Relaxed crystal structures

CsPdF3 (P63/mmc), relaxed in r2SCAN:
{"group": "P6_3/mmc", "cell": {"a": 6.257, "c": 15.441}, "sites": [["Cs", "2b", 0, 0, 0.25], ["Cs", "4f", "1/3", "2/3", 0.0921], ["Pd", "2a", 0, 0, 0], ["Pd", "4f", "1/3", "2/3", 0.8451], ["F", "6h", 0.5153, 0.0306, 0.25], ["F", "12k", 0.8336, 0.6672, 0.0782]]}

CsPdF3 (P63/mmc), relaxed in HSE06:
{"group": "P6_3/mmc", "cell": {"a": 6.317, "c": 15.527}, "sites": [["Cs", "2b", 0, 0, 0.25], ["Cs", "4f", "1/3", "2/3", 0.0929], ["Pd", "2a", 0, 0, 0], ["Pd", "4f", "1/3", "2/3", 0.8455], ["F", "6h", 0.5185, 0.037, 0.25], ["F", "12k", 0.8338, 0.6676, 0.0784]]}

CsPdF3 (I4/mcm), relaxed in r2SCAN:
{"group": "I4/mcm", "cell": {"a": 6.605, "c": 8.221}, "sites": [["Cs", "4a", 0, 0, 0.25], ["Pd", "4d", 0, 0.5, 0], ["F", "4b", 0, 0.5, 0.25], ["F", "8h", 0.2105, 0.7105, 0]]}
